Relaxed structures from a DFT study of HF adsorbed on bare monoclinic HfO2(001)

They can include metastable forms and reference structures, such as a clean host or a free molecule. Learned potentials proposed many of the starting structures, and made any amorphous part.

A slab (FHHf32O64), relaxed in r2SCAN+rVV10 with the first 24 atoms held:
98
Lattice="10.179 0 0 0 10.3684 0 0 0 27" pbc="T T F"
O 4.043 3.686 5
O 9.132 3.686 5
O 4.043 8.87 5
O 9.132 8.87 5
O 1.29 1.035 5.263
O 6.38 1.035 5.263
O 1.29 6.219 5.263
O 6.38 6.219 5.263
Hf 2.806 4.949 5.895
Hf 7.896 4.949 5.895
Hf 2.806 10.133 5.895
Hf 7.896 10.133 5.895
Hf 0.106 2.399 6.099
Hf 5.196 2.399 6.099
Hf 0.106 7.583 6.099
Hf 5.196 7.583 6.099
O 1.55 3.67 6.667
O 6.64 3.67 6.667
O 1.55 8.854 6.667
O 6.64 8.854 6.667
O 3.633 1.3 6.998
O 8.723 1.3 6.998
O 3.633 6.484 6.998
O 8.723 6.484 6.998
O 3.931 3.97 7.565
O 9.014 3.963 7.607
O 3.927 9.142 7.586
O 9.013 9.16 7.599
O 0.874 1.591 7.986
O 5.968 1.594 7.973
O 0.875 6.774 7.998
O 5.965 6.786 7.985
Hf 2.479 2.8 8.45
Hf 7.552 2.808 8.479
Hf 2.463 7.999 8.473
Hf 7.556 7.994 8.472
Hf 4.768 0.217 8.808
Hf 9.818 0.253 8.826
Hf 4.739 5.422 8.808
Hf 9.844 5.407 8.835
O 1.206 4.122 9.322
O 6.339 4.202 9.278
O 6.322 9.331 9.315
O 1.211 9.363 9.295
O 3.216 1.302 9.699
O 8.275 1.308 9.715
O 3.178 6.489 9.731
O 8.289 6.496 9.734
O 3.608 3.854 10.11
O 8.698 3.868 10.246
O 3.564 9.018 10.188
O 8.672 9.038 10.217
O 5.599 1.012 10.595
O 0.473 1.049 10.688
O 0.45 6.168 10.684
O 5.534 6.197 10.657
Hf 2.065 4.911 11.108
Hf 7.139 4.979 11.105
Hf 2.034 10.11 11.088
Hf 7.151 10.157 11.131
Hf 4.381 2.403 11.384
Hf 9.487 2.453 11.541
Hf 4.27 7.525 11.5
Hf 9.399 7.553 11.473
O 6.001 3.542 11.874
O 0.771 8.794 11.947
O 5.769 8.902 11.984
O 0.862 3.656 12.112
O 2.873 1.246 12.281
O 8.021 1.275 12.336
O 7.823 6.515 12.348
O 2.78 6.356 12.367
O 3.342 3.81 12.712
O 3.102 9.049 12.863
O 8.17 9.141 12.916
O 8.233 3.985 12.999
O 5.272 1.512 13.197
O 5.108 6.749 13.309
O 0.168 1.659 13.443
O 0.032 6.744 13.356
Hf 1.971 2.513 13.726
Hf 6.662 2.828 13.816
Hf 6.579 8.017 13.793
Hf 4.152 0.076 13.931
Hf 1.507 8.035 13.864
Hf 9.027 0.304 14.048
Hf 3.805 5.375 14.087
Hf 8.795 5.627 14.122
O 5.47 4.199 14.594
O 0.313 9.387 14.689
O 5.535 9.341 14.792
O 2.877 1.177 14.896
O 7.759 1.518 14.938
O 2.704 6.864 14.932
O 2.26 4.12 14.994
O 7.624 6.855 15.019
F 9.809 4.648 15.471
H 1.567 4.498 15.554

A slab (FHHf32O64), relaxed in r2SCAN+rVV10 with the first 24 atoms held:
98
Lattice="10.179 0 0 0 10.3684 0 0 0 27" pbc="T T F"
O 4.043 3.686 5
O 9.132 3.686 5
O 4.043 8.87 5
O 9.132 8.87 5
O 1.29 1.035 5.263
O 6.38 1.035 5.263
O 1.29 6.219 5.263
O 6.38 6.219 5.263
Hf 2.806 4.949 5.895
Hf 7.896 4.949 5.895
Hf 2.806 10.133 5.895
Hf 7.896 10.133 5.895
Hf 0.106 2.399 6.099
Hf 5.196 2.399 6.099
Hf 0.106 7.583 6.099
Hf 5.196 7.583 6.099
O 1.55 3.67 6.667
O 6.64 3.67 6.667
O 1.55 8.854 6.667
O 6.64 8.854 6.667
O 3.633 1.3 6.998
O 8.723 1.3 6.998
O 3.633 6.484 6.998
O 8.723 6.484 6.998
O 3.927 3.966 7.578
O 9.018 3.965 7.589
O 3.924 9.149 7.596
O 9.016 9.155 7.594
O 0.875 1.595 7.983
O 5.962 1.598 7.989
O 0.876 6.78 7.987
O 5.963 6.788 7.987
Hf 2.469 2.81 8.463
Hf 7.559 2.81 8.467
Hf 2.46 8.002 8.477
Hf 7.555 7.998 8.47
Hf 4.751 0.23 8.824
Hf 9.833 0.242 8.821
Hf 4.747 5.416 8.807
Hf 9.833 5.419 8.82
O 1.214 4.152 9.302
O 6.333 4.188 9.274
O 1.226 9.367 9.293
O 6.322 9.355 9.298
O 3.191 1.308 9.734
O 8.289 1.32 9.724
O 3.185 6.483 9.726
O 8.284 6.504 9.727
O 3.596 3.842 10.154
O 8.686 3.862 10.199
O 3.578 9.023 10.209
O 8.675 9.05 10.207
O 0.463 6.201 10.645
O 0.482 1.037 10.658
O 5.548 0.993 10.651
O 5.536 6.174 10.655
Hf 7.122 4.934 11.107
Hf 2.079 4.969 11.082
Hf 2.051 10.139 11.118
Hf 7.133 10.137 11.121
Hf 4.297 2.368 11.459
Hf 9.441 2.403 11.477
Hf 4.306 7.531 11.494
Hf 9.41 7.565 11.461
O 5.926 3.532 11.897
O 0.806 8.796 11.944
O 0.804 3.681 12.014
O 5.87 8.802 11.963
O 7.99 1.235 12.33
O 7.889 6.445 12.341
O 2.877 1.192 12.388
O 2.802 6.415 12.357
O 3.179 3.904 12.781
O 8.228 3.912 12.874
O 3.169 9.032 12.896
O 8.231 9.086 12.922
O 5.252 1.49 13.272
O 0.186 1.6 13.336
O 0.085 6.735 13.284
O 5.19 6.696 13.303
Hf 6.715 2.769 13.791
Hf 6.673 7.933 13.805
Hf 1.577 7.963 13.827
Hf 1.547 3.011 13.863
Hf 4.077 0.112 13.972
Hf 9.106 0.253 14.017
Hf 8.969 5.47 14.02
Hf 3.919 5.348 14.106
O 5.594 4.167 14.6
O 0.209 4.19 14.67
O 5.504 9.318 14.691
O 0.42 9.359 14.673
O 7.848 1.478 14.924
O 2.759 6.784 14.922
O 2.751 1.314 15.033
O 7.778 6.723 14.971
F 2.811 3.967 15.289
H 2.903 1.608 15.939
